Relaxed structures: Fm-3m NaCl(100) on Cmcm InPO4(010)

7 cells of NaCl(100) on 3 of InPO4(010), with [013] along [10-1]; the film is strained by +3.1% and −2.5% in the plane and +0.2% along its normal. The learned potential PET-MAD placed the film on the substrate, for up to three pairs of terminations. DFT then relaxed up to 6 Å on each side of the interface, with the rest of the substrate held and the rest of the film rigid, and the same atoms of each slab alone.

The interface (49 Cl, 30 In, 49 Na, 120 O and 30 P atoms), relaxed in r2SCAN+rVV10:
278
Lattice="5.3292 6.7833 0 -10.6585 6.7833 0 0 0 51.84" pbc="T T F"
O -1.929 3.789 6.707
O -7.265 6.385 6.704
O -1.935 6.385 6.704
O 3.394 6.385 6.704
O -7.258 10.573 6.707
O -1.929 10.573 6.707
P -7.77 5.087 7.338
P -2.441 5.087 7.338
P 2.889 5.087 7.338
O -4.024 5.084 7.591
O 1.306 5.084 7.591
O -4.024 11.868 7.591
In -0.274 3.429 8.245
In -5.604 6.747 8.244
In -0.275 6.747 8.244
In 5.054 6.747 8.244
In -5.603 10.212 8.245
In -0.274 10.212 8.245
O 1.202 1.693 8.399
O -4.128 8.476 8.399
O 1.202 8.476 8.399
O -1.515 1.696 8.45
O -6.845 8.479 8.45
O -1.515 8.479 8.45
O -6.961 5.09 8.707
O -1.632 5.09 8.707
O 3.697 5.09 8.707
P -8.157 8.478 9.33
P -2.828 8.478 9.33
P 2.501 8.478 9.33
O -2.782 2.973 10.129
O -8.111 7.201 10.13
O -2.782 7.201 10.13
O 2.547 7.201 10.13
O -8.111 9.756 10.129
O -2.782 9.756 10.129
O -5.293 3.777 10.286
O 0.037 3.777 10.286
O -5.294 6.397 10.285
O 0.035 6.397 10.285
O -5.293 10.56 10.286
O -5.294 13.181 10.285
P -5.323 5.087 11.047
P 0.006 5.087 11.047
P -5.323 11.87 11.047
O -6.602 5.088 11.952
O -4.056 5.088 11.952
O -1.273 5.088 11.952
O 1.273 5.088 11.952
O -6.602 11.871 11.952
O -4.056 11.871 11.952
In -2.665 3.392 12.187
In 2.665 3.392 12.187
In -7.994 6.783 12.187
In -2.665 6.783 12.187
In 2.665 6.783 12.187
In -2.665 10.175 12.187
O -1.273 1.696 12.422
O 1.273 1.696 12.422
O -6.602 8.479 12.422
O -4.056 8.479 12.422
O -1.273 8.479 12.422
O 1.273 8.479 12.422
P 0 1.696 13.331
P -5.329 8.479 13.331
P 0 8.479 13.331
O 0 0.405 14.118
O 0 2.986 14.118
O -5.329 7.189 14.118
O 0 7.189 14.118
O -5.329 9.77 14.118
O 0 9.77 14.118
O -2.665 3.797 14.229
O 2.665 3.797 14.229
O -7.994 6.378 14.229
O -2.665 6.378 14.229
O 2.665 6.378 14.229
O -2.665 10.58 14.229
P -7.994 5.087 15.015
P -2.665 5.087 15.015
P 2.665 5.088 15.015
O -6.721 5.088 15.924
O -3.937 5.088 15.924
O -1.392 5.088 15.924
O 1.392 5.088 15.924
O 3.937 5.087 15.924
O -3.937 11.871 15.924
In 0 0 16.159
In -5.329 3.392 16.159
In 0 3.392 16.159
In -5.329 6.783 16.159
In 0 6.783 16.159
In -5.329 10.175 16.159
O -1.392 1.696 16.394
O -9.267 8.479 16.394
O -6.721 8.479 16.394
O -3.937 8.479 16.394
O -1.392 8.479 16.394
O 1.392 8.479 16.394
P -2.665 1.696 17.303
P -7.994 8.479 17.303
P -2.665 8.479 17.303
O -2.665 2.986 18.09
O -7.994 7.189 18.09
O -2.665 7.189 18.09
O 2.665 7.189 18.09
O -7.994 9.77 18.09
O -2.665 9.769 18.09
O -5.329 3.797 18.201
O 0 3.797 18.201
O -5.329 6.378 18.201
O 0 6.378 18.201
O -5.329 10.58 18.201
O -5.329 13.161 18.201
P -5.329 5.088 18.988
P 0 5.088 18.988
P -5.329 11.871 18.988
O -6.602 5.088 19.897
O -4.056 5.088 19.897
O -1.273 5.088 19.897
O 1.273 5.088 19.897
O -6.602 11.871 19.897
O -4.056 11.871 19.897
In -2.665 3.392 20.131
In 2.665 3.392 20.131
In -7.994 6.783 20.131
In -2.665 6.783 20.131
In 2.665 6.783 20.131
In -2.665 10.175 20.131
O -1.273 1.696 20.366
O 1.273 1.696 20.366
O -6.602 8.479 20.366
O -4.056 8.479 20.366
O -1.273 8.479 20.366
O 1.273 8.479 20.366
P 0 1.735 21.262
P -5.328 8.475 21.296
P -0.001 8.477 21.269
O 0.005 3.093 21.931
O 0.024 7.178 22.042
O -0.013 9.791 22.019
O -0.035 0.496 22.127
O -5.347 7.191 22.098
O -5.3 9.745 22.124
O -2.614 3.828 22.201
O 2.765 3.825 22.173
O -8.131 6.411 22.152
O -2.69 6.387 22.19
O 2.619 6.396 22.218
O -2.592 10.599 22.16
P -8.018 5.117 22.927
P -2.675 5.115 23.009
P 2.714 5.09 22.992
O -6.714 5.242 23.781
O -3.967 11.788 23.825
In -0.21 3.433 23.946
O 1.401 5.012 23.89
O -3.971 5.099 23.909
O 3.979 5.153 23.917
O -1.399 5.131 23.956
In -0.23 10.227 24.026
In -10.464 6.838 24.144
In 0.445 6.878 24.068
O 1.422 8.894 24.15
O 1.358 2.112 24.167
In -5.253 6.852 24.166
In -5.382 10.134 24.183
O -1.271 8.025 24.251
O -1.358 1.607 24.405
O -6.801 8.432 24.413
O -3.806 8.509 24.475
P -2.753 1.779 25.198
P -8.193 8.439 25.199
P -2.391 8.528 25.23
O -8.692 6.983 25.421
O -1.931 10.01 25.363
O 2.105 7.151 25.614
O -2.552 2.905 26.138
O -8.101 9.304 26.393
Cl -5.644 6.238 26.525
O -2.476 7.725 26.476
Cl -5.307 10.729 26.525
Na -2.836 11.817 26.529
Na 2.578 6.34 27.807
Cl -0.387 0.77 28.068
Cl 0.398 4.785 28.077
Na -4.132 8.062 28.082
Na 1.616 2.441 28.341
Na -1.876 3.183 28.269
Na -1.115 7.146 28.292
Na -5.295 4.071 28.548
Cl 1.134 8.488 28.558
Cl -2.463 10.118 28.611
Cl -3.17 5.547 28.699
Na -0.256 0.743 30.991
Na 0.458 4.772 31.045
Cl -4.878 8.13 30.958
Cl -8.562 9.04 30.992
Cl 2.807 6.053 31.078
Cl -1.691 3.16 31.172
Cl -1.031 7.169 31.226
Na 1.315 8.52 31.221
Na -2.549 9.62 31.216
Na -6.288 10.548 31.241
Cl -5.546 4.26 31.284
Na -3.236 5.64 31.287
Na -7.097 6.59 31.264
Cl -4.065 12.023 31.258
Cl -0.237 0.822 33.969
Na -1.759 3.245 33.969
Na -5.566 4.214 33.969
Cl 0.525 4.699 33.969
Cl -3.282 5.668 33.969
Na 2.809 6.152 33.969
Cl -7.088 6.637 33.969
Na -0.998 7.121 33.969
Na -4.805 8.09 33.969
Cl 1.286 8.575 33.969
Na -8.611 9.059 33.969
Cl -2.521 9.544 33.969
Cl -6.327 10.513 33.969
Na -4.043 11.966 33.969
Na -0.237 0.822 36.75
Cl -1.759 3.245 36.75
Cl -5.566 4.214 36.75
Na 0.525 4.699 36.75
Na -3.282 5.668 36.75
Cl 2.809 6.152 36.75
Na -7.088 6.637 36.75
Cl -0.998 7.121 36.75
Cl -4.805 8.09 36.75
Na 1.286 8.575 36.75
Cl -8.611 9.059 36.75
Na -2.521 9.544 36.75
Na -6.327 10.513 36.75
Cl -4.043 11.966 36.75
Cl -0.237 0.822 39.531
Na -1.759 3.245 39.531
Na -5.566 4.214 39.531
Cl 0.525 4.699 39.531
Cl -3.282 5.668 39.531
Na 2.809 6.152 39.531
Cl -7.088 6.637 39.531
Na -0.998 7.121 39.531
Na -4.805 8.09 39.531
Cl 1.286 8.575 39.531
Na -8.611 9.059 39.531
Cl -2.521 9.544 39.531
Cl -6.327 10.513 39.531
Na -4.043 11.966 39.531
Na -0.227 0.828 42.33
Cl -1.756 3.247 42.297
Cl -5.562 4.216 42.297
Na 0.534 4.704 42.33
Na -3.273 5.673 42.33
Cl 2.812 6.154 42.297
Na -7.079 6.642 42.33
Cl -0.994 7.123 42.297
Cl -4.801 8.092 42.297
Na 1.295 8.58 42.33
Cl -8.607 9.062 42.297
Na -2.511 9.549 42.33
Na -6.318 10.518 42.33
Cl -4.039 11.969 42.297
Na -1.757 3.246 45.036
Na -5.564 4.215 45.036
Na 2.811 6.154 45.036
Na -0.996 7.122 45.036
Na -4.803 8.091 45.036
Na -8.609 9.061 45.036
Na -4.041 11.968 45.036
Cl -0.234 0.822 45.143
Cl 0.527 4.699 45.143
Cl -3.28 5.668 45.143
Cl -7.086 6.637 45.143
Cl 1.288 8.575 45.143
Cl -2.518 9.544 45.143
Cl -6.325 10.513 45.143

The strained slab of Fm-3m NaCl(100) alone (49 Cl and 49 Na atoms), relaxed in r2SCAN+rVV10:
98
Lattice="5.3292 6.7833 0 -10.6585 6.7833 0 0 0 30.24" pbc="T T F"
Cl -0.219 0.803 6.738
Cl 0.545 4.674 6.738
Cl -3.26 5.646 6.739
Cl -7.075 6.614 6.732
Cl 1.309 8.548 6.73
Cl -2.499 9.518 6.726
Cl -6.309 10.49 6.734
Na -1.741 3.22 6.846
Na -5.55 4.205 6.839
Na 2.83 6.132 6.839
Na -0.975 7.094 6.842
Na -4.793 8.077 6.836
Na -8.599 9.037 6.844
Na -4.026 11.939 6.843
Na -0.219 0.799 9.537
Na 0.543 4.676 9.538
Na -3.265 5.644 9.538
Na -7.072 6.612 9.536
Na 1.305 8.55 9.537
Na -2.502 9.516 9.536
Na -6.311 10.491 9.538
Cl -1.742 3.222 9.576
Cl -5.55 4.19 9.573
Cl 2.826 6.127 9.573
Cl -0.98 7.098 9.574
Cl -4.789 8.068 9.571
Cl -8.594 9.036 9.574
Cl -4.027 11.941 9.572
Cl -0.22 0.799 12.34
Na -1.743 3.222 12.34
Na -5.55 4.191 12.34
Cl 0.541 4.675 12.34
Cl -3.266 5.644 12.34
Na 2.825 6.129 12.34
Cl -7.072 6.613 12.34
Na -0.982 7.098 12.34
Na -4.788 8.067 12.34
Cl 1.302 8.551 12.34
Na -8.595 9.036 12.34
Cl -2.504 9.52 12.34
Cl -6.311 10.489 12.34
Na -4.027 11.943 12.34
Na -0.22 0.799 15.121
Cl -1.743 3.222 15.121
Cl -5.55 4.191 15.121
Na 0.541 4.675 15.121
Na -3.266 5.644 15.121
Cl 2.825 6.129 15.121
Na -7.072 6.613 15.121
Cl -0.982 7.098 15.121
Cl -4.788 8.067 15.121
Na 1.302 8.551 15.121
Cl -8.595 9.036 15.121
Na -2.504 9.52 15.121
Na -6.311 10.489 15.121
Cl -4.027 11.943 15.121
Cl -0.22 0.799 17.902
Na -1.743 3.222 17.902
Na -5.55 4.191 17.902
Cl 0.541 4.675 17.902
Cl -3.266 5.644 17.902
Na 2.825 6.129 17.902
Cl -7.072 6.613 17.902
Na -0.982 7.098 17.902
Na -4.788 8.067 17.902
Cl 1.302 8.551 17.902
Na -8.595 9.036 17.902
Cl -2.504 9.52 17.902
Cl -6.311 10.489 17.902
Na -4.027 11.943 17.902
Na -0.211 0.805 20.701
Cl -1.739 3.224 20.668
Cl -5.546 4.193 20.668
Na 0.55 4.681 20.701
Na -3.256 5.65 20.701
Cl 2.829 6.131 20.668
Na -7.063 6.619 20.701
Cl -0.978 7.1 20.668
Cl -4.784 8.069 20.668
Na 1.311 8.557 20.701
Cl -8.591 9.038 20.668
Na -2.495 9.526 20.701
Na -6.302 10.495 20.701
Cl -4.023 11.945 20.668
Na -1.741 3.223 23.407
Na -5.548 4.192 23.407
Na 2.827 6.13 23.407
Na -0.98 7.099 23.407
Na -4.786 8.068 23.407
Na -8.593 9.037 23.407
Na -4.025 11.944 23.407
Cl -0.218 0.799 23.514
Cl 0.543 4.675 23.514
Cl -3.263 5.644 23.514
Cl -7.07 6.613 23.514
Cl 1.305 8.551 23.514
Cl -2.502 9.52 23.514
Cl -6.309 10.489 23.514
